Relaxed structures: Pmc21 ScAlN2(010) [wurtzite (10-10)] on Pnna GeAsSe(001)

3 cells of ScAlN2(010) on 1 of GeAsSe(001), with [001] along [100]; the film is strained by +3.2% and +2.2% in the plane and −2.6% along its normal. The learned potential PET-MAD placed the film on the substrate, for up to three pairs of terminations. DFT then relaxed up to 6 Å on each side of the interface, with the rest of the substrate held and the rest of the film rigid, and the same atoms of each slab alone.

The interface (24 Al, 16 As, 16 Ge, 48 N, 24 Sc and 16 Se atoms), relaxed in r2SCAN+rVV10:
144
Lattice="5.0911 0 0 0 10.1889 0 0 0 57.6" pbc="T T F"
Se 4.739 1.583 6.711
Se 2.9 8.609 6.709
As 2.148 4.232 6.987
As 0.402 5.965 6.985
Ge 3.823 0 8.193
Ge 1.03 2.556 8.385
Ge 1.521 7.64 8.387
Ge 3.821 5.096 8.589
As 2.145 0.879 9.785
As 0.406 9.315 9.791
Se 4.718 3.491 10.065
Se 2.925 6.698 10.065
Se 2.181 3.502 12.688
Se 0.365 6.687 12.688
As 4.691 0.873 12.923
As 2.945 9.316 12.923
Ge 1.273 5.094 14.174
Ge 3.595 2.547 14.349
Ge 4.041 7.642 14.349
Ge 1.273 0 14.525
As 4.691 4.222 15.776
As 2.945 5.967 15.776
Se 2.181 1.592 16.011
Se 0.365 8.597 16.011
Se 4.726 1.592 18.609
Se 2.91 8.597 18.609
As 2.146 4.222 18.844
As 0.4 5.967 18.844
Ge 3.818 0 20.095
Ge 1.05 2.547 20.271
Ge 1.496 7.642 20.271
Ge 3.818 5.094 20.446
As 2.146 0.873 21.697
As 0.4 9.316 21.697
Se 4.726 3.502 21.932
Se 2.91 6.687 21.932
Se 0.112 6.615 24.455
Se 2.287 3.556 24.609
As 4.881 1.047 24.811
As 3.215 9.421 24.786
Ge 1.698 5.544 25.893
Ge 3.814 2.775 26.228
Ge 1.548 0.17 26.279
Ge 4.007 7.576 26.281
As 0.085 4.391 27.533
Se 0.862 8.496 27.599
Se 2.557 1.569 27.929
As 3.447 6.023 28.291
Sc 0.929 2.907 30.022
Sc 1.068 6.301 30.024
N 4 6.305 30.1
Sc 0.896 9.7 30.112
N 4.003 2.88 30.272
N 3.999 9.71 30.336
Al 3.462 1.203 31.031
Al 3.471 4.501 31.027
Al 3.467 8.078 31.025
N 1.542 1.231 31.086
N 1.572 4.632 31.055
N 1.566 7.947 31.079
N 4.093 1.216 32.831
Al 0.905 4.61 32.85
N 4.116 4.625 32.759
N 4.11 7.953 32.773
Al 0.888 1.218 32.855
Al 0.9 7.975 32.864
N 1.36 2.923 33.733
N 1.363 6.29 33.74
N 1.356 9.682 33.724
Sc 3.523 2.916 33.787
Sc 3.515 6.291 33.792
Sc 3.528 9.684 33.775
Sc 0.982 2.901 35.831
Sc 0.982 6.298 35.831
Sc 0.982 9.694 35.831
N 3.9 2.904 35.866
N 3.9 6.3 35.866
N 3.9 9.696 35.866
Al 3.455 1.2 36.745
Al 3.455 4.597 36.745
Al 3.455 7.993 36.745
N 1.571 1.202 36.858
N 1.571 4.598 36.858
N 1.571 7.995 36.858
N 4.117 1.204 38.499
N 4.117 4.6 38.499
N 4.117 7.996 38.499
Al 0.911 1.2 38.614
Al 0.911 4.596 38.614
Al 0.911 7.993 38.614
N 1.353 2.905 39.493
Sc 3.529 2.901 39.527
N 1.353 6.302 39.493
Sc 3.529 6.298 39.527
N 1.353 9.698 39.493
Sc 3.529 9.694 39.527
Sc 0.982 2.901 41.591
N 3.9 2.904 41.625
Sc 0.982 6.298 41.591
N 3.9 6.3 41.625
Sc 0.982 9.694 41.591
N 3.9 9.696 41.625
Al 3.455 1.2 42.504
Al 3.455 4.597 42.504
Al 3.455 7.993 42.504
N 1.571 1.202 42.618
N 1.571 4.598 42.618
N 1.571 7.995 42.618
N 4.117 1.204 44.259
N 4.117 4.6 44.259
N 4.117 7.996 44.259
Al 0.911 1.2 44.373
Al 0.911 4.596 44.373
Al 0.911 7.993 44.373
N 1.353 2.905 45.253
Sc 3.529 2.901 45.287
N 1.353 6.302 45.253
Sc 3.529 6.298 45.287
N 1.353 9.698 45.253
Sc 3.529 9.694 45.287
Sc 0.985 2.906 47.346
Sc 0.985 6.302 47.346
Sc 0.985 9.698 47.346
N 3.905 2.905 47.382
N 3.905 6.301 47.382
N 3.905 9.697 47.382
Al 3.454 1.207 48.227
Al 3.454 4.603 48.227
Al 3.454 7.999 48.227
N 1.58 1.207 48.338
N 1.58 4.604 48.338
N 1.58 8 48.338
N 4.129 1.206 50.004
N 4.129 4.603 50.004
N 4.129 7.999 50.004
Al 0.963 1.206 50.14
Al 0.963 4.602 50.14
Al 0.963 7.998 50.14
N 1.452 2.903 50.905
Sc 3.472 2.905 50.912
N 1.452 6.299 50.905
Sc 3.472 6.301 50.912
N 1.452 9.695 50.905
Sc 3.472 9.698 50.912

The strained slab of Pmc21 ScAlN2(010) [wurtzite (10-10)] alone (24 Al, 48 N and 24 Sc atoms), relaxed in r2SCAN+rVV10:
96
Lattice="5.0911 0 0 0 10.1889 0 0 0 34.56" pbc="T T F"
Sc 0.918 2.908 6.891
N 3.988 2.908 6.935
Sc 0.918 6.304 6.891
N 3.988 6.304 6.935
Sc 0.918 9.7 6.891
N 3.988 9.7 6.935
Al 3.485 1.209 7.699
Al 3.485 4.606 7.699
Al 3.485 8.002 7.699
N 1.553 1.209 7.819
N 1.553 4.606 7.819
N 1.553 8.002 7.819
N 4.095 1.209 9.502
N 4.095 4.606 9.502
N 4.095 8.002 9.502
Al 0.882 1.209 9.602
Al 0.882 4.606 9.602
Al 0.882 8.002 9.602
N 1.344 2.907 10.458
Sc 3.512 2.907 10.496
N 1.344 6.304 10.458
Sc 3.512 6.304 10.496
N 1.344 9.7 10.458
Sc 3.512 9.7 10.496
Sc 0.965 2.905 12.552
N 3.884 2.907 12.587
Sc 0.965 6.302 12.552
N 3.884 6.304 12.587
Sc 0.965 9.698 12.552
N 3.884 9.7 12.587
Al 3.439 1.204 13.466
Al 3.439 4.601 13.466
Al 3.439 7.997 13.466
N 1.555 1.206 13.579
N 1.555 4.602 13.579
N 1.555 7.999 13.579
N 4.101 1.207 15.22
N 4.101 4.604 15.22
N 4.101 8 15.22
Al 0.895 1.204 15.335
Al 0.895 4.6 15.335
Al 0.895 7.997 15.335
N 1.337 2.909 16.214
Sc 3.513 2.905 16.248
N 1.337 6.305 16.214
Sc 3.513 6.302 16.248
N 1.337 9.702 16.214
Sc 3.513 9.698 16.248
Sc 0.965 2.905 18.312
N 3.884 2.907 18.346
Sc 0.965 6.302 18.312
N 3.884 6.304 18.346
Sc 0.965 9.698 18.312
N 3.884 9.7 18.346
Al 3.439 1.204 19.226
Al 3.439 4.601 19.226
Al 3.439 7.997 19.226
N 1.555 1.206 19.339
N 1.555 4.602 19.339
N 1.555 7.999 19.339
N 4.101 1.207 20.98
N 4.101 4.604 20.98
N 4.101 8 20.98
Al 0.895 1.204 21.094
Al 0.895 4.6 21.094
Al 0.895 7.997 21.094
N 1.337 2.909 21.974
Sc 3.513 2.905 22.008
N 1.337 6.305 21.974
Sc 3.513 6.302 22.008
N 1.337 9.702 21.974
Sc 3.513 9.698 22.008
Sc 0.968 2.909 24.067
N 3.889 2.908 24.103
Sc 0.968 6.306 24.067
N 3.889 6.305 24.103
Sc 0.968 9.702 24.067
N 3.889 9.701 24.103
Al 3.438 1.211 24.948
Al 3.438 4.607 24.948
Al 3.438 8.003 24.948
N 1.564 1.211 25.059
N 1.564 4.607 25.059
N 1.564 8.004 25.059
N 4.112 1.21 26.725
N 4.112 4.606 26.725
N 4.112 8.003 26.725
Al 0.946 1.209 26.861
Al 0.946 4.606 26.861
Al 0.946 8.002 26.861
N 1.436 2.907 27.626
Sc 3.455 2.909 27.633
N 1.436 6.303 27.626
Sc 3.455 6.305 27.633
N 1.436 9.699 27.626
Sc 3.455 9.701 27.633
